Relaxed crystal structures

ErBi2O4Br (P4/mmm), relaxed in r2SCAN+rVV10:
{"group": "P4/mmm", "cell": {"a": 3.85, "c": 9.137}, "sites": [["Er", "1a", 0, 0, 0], ["Bi", "2h", 0.5, 0.5, 0.2695], ["O", "4i", 0, 0.5, 0.1476], ["Br", "1b", 0, 0, 0.5]]}

BiCdO2Br (Amm2), relaxed in r2SCAN+rVV10:
{"group": "Amm2", "cell": {"a": 4.061, "b": 3.811, "c": 12.833}, "sites": [["Bi", "2a", 0, 0, 0.0866], ["Cd", "2b", 0.5, 0.5, 0.9171], ["O", "2b", 0.5, 0, 0.0145], ["O", "2a", 0, 0.5, 0.9957], ["Br", "2b", 0.5, 0.5, 0.2561]]}

BiMgO2Br (Amm2), relaxed in r2SCAN+rVV10:
{"group": "Amm2", "cell": {"a": 3.986, "b": 3.679, "c": 12.314}, "sites": [["Bi", "2a", 0, 0, 0.0935], ["Mg", "2b", 0.5, 0.5, 0.9401], ["O", "2b", 0.5, 0, 0.0141], ["O", "2a", 0, 0.5, 0.9902], ["Br", "2b", 0.5, 0.5, 0.2635]]}

SrBiO2Br (I4mm), relaxed in r2SCAN+rVV10:
{"group": "I4mm", "cell": {"a": 3.98, "c": 13.041}, "sites": [["Bi", "2a", 0, 0, 0.3246], ["Sr", "2a", 0, 0, 0.641], ["O", "4b", 0, 0.5, 0.2489], ["Br", "2a", 0, 0, 0.0089]]}
